Relaxed structures: P-4m2 AlInAs2(112) [zincblende (110)] on P63/mmc MoS2(0001)

2 cells of AlInAs2(112) on 11 of MoS2(0001), with [11-1] along [5-4-10]; the film is strained by +2.5% and −3.7% in the plane and +0.8% along its normal. The learned potential PET-MAD placed the film on the substrate, for up to three pairs of terminations. DFT then relaxed up to 6 Å on each side of the interface, with the rest of the substrate held and the rest of the film rigid, and the same atoms of each slab alone.

The interface (22 Al, 44 As, 22 In, 44 Mo and 88 S atoms), relaxed in r2SCAN+rVV10:
220
Lattice="-1.5874 8.2483 0 -11.1117 -2.7494 0 0 0 60.48" pbc="T T F"
S -9.525 -1.832 7.11
S -11.113 0.918 7.11
S -7.938 0.918 7.11
S -4.763 0.918 7.11
S -1.589 0.918 7.11
S -9.525 3.667 7.11
S -6.351 3.667 7.11
S -3.176 3.667 7.11
S -7.938 6.417 7.11
S -4.763 6.417 7.11
S -1.589 6.417 7.11
Mo -11.114 -0.916 8.666
Mo -7.939 -0.916 8.666
Mo -4.764 -0.916 8.666
Mo -9.526 1.833 8.666
Mo -6.352 1.833 8.666
Mo -3.177 1.833 8.666
Mo -11.114 4.583 8.666
Mo -7.939 4.583 8.666
Mo -4.764 4.583 8.666
Mo -1.59 4.583 8.666
Mo -3.177 7.332 8.666
S -9.526 -1.831 10.221
S -11.114 0.918 10.221
S -7.939 0.918 10.221
S -4.764 0.918 10.221
S -1.589 0.918 10.221
S -9.526 3.668 10.221
S -6.352 3.668 10.221
S -3.177 3.668 10.221
S -7.939 6.417 10.221
S -4.764 6.417 10.221
S -1.589 6.417 10.221
S -11.112 -0.916 13.271
S -7.937 -0.917 13.271
S -4.762 -0.916 13.271
S -9.524 1.833 13.271
S -6.349 1.833 13.271
S -3.175 1.833 13.271
S -11.112 4.582 13.271
S -7.937 4.582 13.271
S -4.762 4.582 13.271
S -1.587 4.582 13.271
S -3.175 7.332 13.271
Mo -9.524 -1.833 14.827
Mo -11.112 0.916 14.827
Mo -7.937 0.916 14.827
Mo -4.762 0.916 14.827
Mo -1.587 0.916 14.827
Mo -9.524 3.666 14.827
Mo -6.349 3.666 14.827
Mo -3.175 3.666 14.827
Mo -7.937 6.415 14.827
Mo -4.762 6.415 14.827
Mo -1.587 6.415 14.827
S -11.112 -0.916 16.382
S -7.937 -0.917 16.382
S -4.762 -0.916 16.382
S -9.524 1.833 16.382
S -6.349 1.833 16.382
S -3.175 1.833 16.382
S -11.112 4.582 16.382
S -7.937 4.582 16.382
S -4.762 4.582 16.382
S -1.587 4.582 16.382
S -3.175 7.332 16.382
S -9.524 -1.833 19.472
S -11.112 0.916 19.472
S -7.937 0.916 19.472
S -4.762 0.916 19.472
S -1.587 0.916 19.472
S -9.524 3.666 19.472
S -6.349 3.666 19.472
S -3.175 3.666 19.472
S -7.937 6.415 19.472
S -4.762 6.415 19.472
S -1.587 6.415 19.472
Mo -11.112 -0.916 21.028
Mo -7.937 -0.917 21.028
Mo -4.762 -0.916 21.028
Mo -9.524 1.833 21.028
Mo -6.349 1.833 21.028
Mo -3.175 1.833 21.028
Mo -11.112 4.582 21.028
Mo -7.937 4.582 21.028
Mo -4.762 4.582 21.028
Mo -1.587 4.582 21.028
Mo -3.175 7.332 21.028
S -9.524 -1.833 22.584
S -11.112 0.916 22.584
S -7.937 0.916 22.584
S -4.762 0.916 22.584
S -1.587 0.916 22.584
S -9.524 3.666 22.584
S -6.349 3.666 22.584
S -3.175 3.666 22.584
S -7.937 6.415 22.584
S -4.762 6.415 22.584
S -1.587 6.415 22.584
S -11.115 -0.921 25.676
S -7.937 -0.926 25.67
S -4.768 -0.93 25.662
S -9.532 1.817 25.669
S -6.358 1.826 25.651
S -3.168 1.833 25.665
S -11.117 4.577 25.664
S -7.941 4.578 25.661
S -4.759 4.575 25.669
S -1.589 4.577 25.674
S -3.18 7.328 25.665
Mo -9.524 -1.841 27.223
Mo -11.117 0.912 27.234
Mo -7.939 0.907 27.22
Mo -4.763 0.913 27.2
Mo -1.592 0.909 27.227
Mo -9.527 3.654 27.211
Mo -6.354 3.658 27.211
Mo -3.176 3.661 27.23
Mo -7.941 6.406 27.227
Mo -4.767 6.408 27.219
Mo -1.594 6.414 27.221
S -6.344 1.825 28.744
S -11.109 -0.929 28.782
S -7.936 -0.924 28.789
S -4.763 -0.91 28.768
S -9.523 1.828 28.787
S -3.184 1.822 28.784
S -11.107 4.572 28.77
S -7.944 4.563 28.766
S -4.771 4.574 28.786
S -1.594 4.589 28.78
S -3.188 7.323 28.774
As -7.156 5.878 31.856
As -1.555 7.222 31.854
As -6.605 1.952 32.035
As -1.017 3.307 32.006
In -10.413 -1.332 32.509
In -4.879 0.063 32.513
Al -5.685 4.128 32.643
Al -11.215 2.721 32.666
In -2.87 7.005 34.139
Al -7.639 1.5 34.231
Al -2.084 2.88 34.192
As -9.423 3.169 34.22
As -3.873 4.554 34.19
In -8.428 5.622 34.159
As -3.111 0.611 34.341
As -8.665 -0.771 34.354
As -0.718 3.165 36.247
As -6.259 1.792 36.262
Al -10.039 -1.255 36.358
Al -4.474 0.118 36.354
In -10.865 2.868 36.39
In -5.293 4.245 36.378
As -7.115 6.103 36.402
As -1.57 7.48 36.397
As -8.643 -0.946 38.351
As -3.087 0.429 38.351
In -7.653 1.496 38.445
In -2.097 2.871 38.445
Al -8.448 5.637 38.433
Al -2.892 7.012 38.433
As -9.462 3.358 38.527
As -3.906 4.733 38.527
As -7.059 5.943 40.446
As -1.503 7.318 40.446
In -10.037 -1.238 40.54
In -4.481 0.137 40.54
Al -10.832 2.903 40.528
Al -5.276 4.278 40.528
As -6.29 1.999 40.622
As -0.735 3.373 40.622
As -9.443 3.209 42.541
As -3.887 4.584 42.541
Al -7.66 1.543 42.623
Al -2.104 2.918 42.623
In -8.453 5.651 42.635
In -2.897 7.025 42.635
As -8.675 -0.735 42.717
As -3.119 0.639 42.717
As -6.271 1.849 44.636
As -0.715 3.224 44.636
Al -10.044 -1.191 44.718
Al -4.488 0.184 44.718
In -10.837 2.917 44.73
In -5.281 4.291 44.73
As -7.09 6.153 44.812
As -1.534 7.528 44.812
As -8.655 -0.885 46.731
As -3.099 0.49 46.731
In -7.665 1.557 46.825
In -2.109 2.932 46.825
Al -8.46 5.698 46.813
Al -2.904 7.073 46.813
As -9.474 3.419 46.907
As -3.918 4.794 46.907
As -7.11 5.983 48.85
As -1.554 7.357 48.85
In -10.07 -1.203 48.891
In -4.514 0.172 48.891
Al -10.857 2.959 48.884
Al -5.301 4.333 48.884
As -6.317 2.051 49.018
As -0.762 3.425 49.018
As -9.447 3.277 50.887
As -3.891 4.652 50.887
As -8.692 -0.667 51.073
As -3.136 0.708 51.073
Al -7.668 1.607 51.069
Al -2.112 2.982 51.069
In -8.458 5.733 51.124
In -2.902 7.107 51.124
Al -10.475 -1.217 52.622
Al -4.919 0.158 52.622
In -11.26 2.836 52.678
In -5.704 4.211 52.678
As -6.569 1.813 53.257
As -1.013 3.188 53.257
As -7.208 6.208 53.419
As -1.652 7.583 53.419

The strained slab of P-4m2 AlInAs2(112) [zincblende (110)] alone (22 Al, 44 As and 22 In atoms), relaxed in r2SCAN+rVV10:
88
Lattice="-1.5874 8.2483 0 -11.1117 -2.7494 0 0 0 35.84" pbc="T T F"
As -7.15 5.847 7.119
As -1.595 7.222 7.119
As -6.578 1.921 7.286
As -1.022 3.296 7.287
In -10.448 -1.355 7.853
In -4.892 0.02 7.853
Al -11.247 2.726 7.945
Al -5.691 4.1 7.944
In -8.425 5.609 9.432
In -2.869 6.984 9.432
Al -7.65 1.499 9.472
Al -2.094 2.873 9.472
As -9.44 3.164 9.498
As -3.885 4.538 9.498
As -8.66 -0.783 9.652
As -3.104 0.592 9.652
As -6.281 1.778 11.537
As -0.725 3.153 11.537
Al -10.041 -1.263 11.656
Al -4.486 0.112 11.656
In -10.861 2.854 11.684
In -5.305 4.229 11.684
As -7.123 6.092 11.696
As -1.567 7.467 11.696
As -8.648 -0.947 13.65
As -3.093 0.428 13.65
In -7.658 1.495 13.744
In -2.102 2.869 13.744
Al -8.453 5.636 13.732
Al -2.897 7.01 13.732
As -9.467 3.357 13.826
As -3.912 4.732 13.826
As -7.064 5.942 15.745
As -1.508 7.316 15.745
In -10.042 -1.239 15.839
In -4.487 0.135 15.839
Al -10.837 2.902 15.827
Al -5.281 4.276 15.827
As -6.296 1.997 15.922
As -0.74 3.372 15.922
As -9.448 3.208 17.84
As -3.892 4.582 17.84
Al -7.665 1.542 17.922
Al -2.109 2.917 17.922
In -8.458 5.649 17.934
In -2.902 7.024 17.934
As -8.68 -0.737 18.017
As -3.124 0.638 18.017
As -6.276 1.848 19.935
As -0.72 3.223 19.935
Al -10.049 -1.192 20.017
Al -4.493 0.183 20.017
In -10.842 2.915 20.029
In -5.286 4.29 20.029
As -7.095 6.152 20.112
As -1.539 7.527 20.112
As -8.66 -0.886 22.03
As -3.104 0.489 22.03
In -7.67 1.556 22.124
In -2.114 2.931 22.124
Al -8.465 5.697 22.113
Al -2.909 7.072 22.113
As -9.479 3.418 22.207
As -3.923 4.793 22.207
As -7.115 5.981 24.149
As -1.559 7.356 24.149
In -10.075 -1.204 24.19
In -4.52 0.17 24.19
Al -10.862 2.957 24.183
Al -5.306 4.332 24.183
As -6.322 2.049 24.317
As -0.767 3.424 24.317
As -9.452 3.276 26.186
As -3.896 4.651 26.186
As -8.697 -0.668 26.372
As -3.141 0.707 26.372
Al -7.673 1.606 26.368
Al -2.117 2.98 26.368
In -8.463 5.731 26.423
In -2.907 7.106 26.423
Al -10.48 -1.218 27.921
Al -4.925 0.157 27.921
In -11.265 2.835 27.978
In -5.709 4.21 27.978
As -6.574 1.812 28.556
As -1.018 3.186 28.556
As -7.213 6.207 28.718
As -1.657 7.581 28.718
